Relaxed structures: Fm-3m NaF(100) on Pn-3m SiC2N4(100)

4 cells of NaF(100) on 1 of SiC2N4(100), with [01-1] along [010]; the film is strained by +3.3% and +3.3% in the plane and −1.0% along its normal. The learned potential PET-MAD placed the film on the substrate, for up to three pairs of terminations. DFT then relaxed up to 6 Å on each side of the interface, with the rest of the substrate held and the rest of the film rigid, and the same atoms of each slab alone.

The interface (12 C, 32 F, 24 N, 32 Na and 6 Si atoms), relaxed in r2SCAN+rVV10:
106
Lattice="6.6394 0 0 0 6.6394 0 0 0 51.2" pbc="T T F"
N 6.25 0.354 6.879
C 5.962 1.147 7.69
N 5.722 2.094 8.559
Si 4.474 2.384 9.51
N 3.151 1.415 9.741
C 2.099 1.264 10.333
N 4.364 3.817 10.368
C 5.108 4.778 10.513
N 5.747 5.762 10.698
N 1.057 1.089 10.888
Si 0.055 0.045 11.769
N 5.674 0.966 12.698
N 0.966 5.674 12.698
C 4.98 1.66 13.393
C 1.66 4.98 13.393
N 4.286 2.354 14.086
N 2.354 4.286 14.086
Si 3.32 3.32 15.052
N 2.354 2.354 16.018
N 4.286 4.286 16.018
C 1.66 1.66 16.712
C 4.98 4.98 16.712
N 0.966 0.966 17.406
N 5.674 5.674 17.406
Si 0 0 18.372
N 5.674 0.966 19.338
N 0.966 5.674 19.338
C 4.98 1.66 20.032
C 1.66 4.98 20.032
N 4.286 2.354 20.726
N 2.354 4.286 20.726
Si 3.336 3.335 21.695
N 4.326 4.32 22.631
N 2.322 2.406 22.662
C 1.639 1.575 23.174
C 5.22 4.682 23.339
N 0.851 0.764 23.631
N 6.12 5.051 24.061
Si 0.892 5.884 24.304
N 2.249 5.33 24.931
C 2.6 4.16 25.371
N 3.003 3.119 25.717
Na 2.829 0.013 28.344
F 1.131 1.635 28.338
Na 2.841 3.277 28.278
F 1.136 4.997 28.266
F 4.492 4.998 28.333
Na 6.125 0.006 28.421
F 4.509 1.634 28.389
Na 6.125 3.311 28.362
F 2.81 0.005 30.611
F 6.141 0.001 30.644
Na 1.159 1.671 30.61
Na 4.473 1.671 30.628
F 2.812 3.329 30.59
F 6.141 3.335 30.617
Na 1.164 4.983 30.59
Na 4.468 4.984 30.608
Na 2.812 0.013 32.881
Na 6.137 0.012 32.888
F 1.157 1.677 32.883
F 4.472 1.677 32.887
Na 2.812 3.337 32.876
Na 6.137 3.338 32.882
F 1.158 4.992 32.879
F 4.471 4.992 32.883
F 2.814 0.016 35.149
F 6.133 0.016 35.149
Na 1.154 1.676 35.149
Na 4.473 1.676 35.149
F 2.814 3.336 35.149
F 6.133 3.336 35.149
Na 1.154 4.996 35.149
Na 4.473 4.996 35.149
Na 2.814 0.016 37.4
Na 6.133 0.016 37.4
F 1.154 1.676 37.4
F 4.473 1.676 37.4
Na 2.814 3.336 37.4
Na 6.133 3.336 37.4
F 1.154 4.996 37.4
F 4.473 4.996 37.4
F 2.814 0.016 39.651
F 6.133 0.016 39.651
Na 1.154 1.676 39.651
Na 4.473 1.676 39.651
F 2.814 3.336 39.651
F 6.133 3.336 39.651
Na 1.154 4.996 39.651
Na 4.473 4.996 39.651
Na 2.82 0.019 41.92
Na 6.14 0.019 41.92
F 1.16 1.679 41.917
F 4.48 1.679 41.917
Na 2.82 3.339 41.92
Na 6.14 3.339 41.92
F 1.16 4.998 41.917
F 4.48 4.998 41.917
F 2.816 0.014 44.203
F 6.135 0.014 44.203
Na 1.154 1.673 44.172
Na 4.474 1.673 44.172
F 2.816 3.334 44.203
F 6.135 3.334 44.203
Na 1.154 4.993 44.172
Na 4.474 4.993 44.172

The strained slab of Fm-3m NaF(100) alone (32 F and 32 Na atoms), relaxed in r2SCAN+rVV10:
64
Lattice="6.6394 0 0 0 6.6394 0 0 0 30.24" pbc="T T F"
Na 2.805 0.056 7.215
Na 6.125 0.056 7.216
F 1.149 1.716 7.198
F 4.468 1.716 7.197
Na 2.809 3.374 7.216
Na 6.128 3.376 7.214
F 1.149 5.035 7.199
F 4.468 5.035 7.198
F 2.808 0.058 9.473
F 6.128 0.057 9.473
Na 1.15 1.718 9.471
Na 4.467 1.717 9.471
F 2.809 3.377 9.474
F 6.128 3.377 9.473
Na 1.146 5.036 9.468
Na 4.466 5.035 9.47
Na 2.809 0.056 11.739
Na 6.13 0.058 11.739
F 1.15 1.719 11.739
F 4.47 1.719 11.739
Na 2.81 3.376 11.739
Na 6.129 3.379 11.739
F 1.15 5.038 11.738
F 4.47 5.038 11.739
F 2.809 0.061 14.005
F 6.129 0.061 14.005
Na 1.149 1.721 14.005
Na 4.469 1.721 14.005
F 2.809 3.381 14.005
F 6.129 3.381 14.005
Na 1.149 5.041 14.005
Na 4.469 5.041 14.005
Na 2.809 0.061 16.256
Na 6.129 0.061 16.256
F 1.149 1.721 16.256
F 4.469 1.721 16.256
Na 2.809 3.381 16.256
Na 6.129 3.381 16.256
F 1.149 5.041 16.256
F 4.469 5.041 16.256
F 2.809 0.061 18.507
F 6.129 0.061 18.507
Na 1.149 1.721 18.507
Na 4.469 1.721 18.507
F 2.809 3.381 18.507
F 6.129 3.381 18.507
Na 1.149 5.041 18.507
Na 4.469 5.041 18.507
Na 2.816 0.064 20.776
Na 6.135 0.064 20.776
F 1.155 1.724 20.773
F 4.475 1.724 20.773
Na 2.816 3.384 20.776
Na 6.135 3.384 20.776
F 1.155 5.044 20.773
F 4.475 5.044 20.773
Na 1.15 1.719 23.028
Na 4.469 1.719 23.028
Na 1.15 5.038 23.028
Na 4.469 5.038 23.028
F 2.811 0.059 23.059
F 6.131 0.059 23.059
F 2.811 3.379 23.059
F 6.131 3.379 23.059
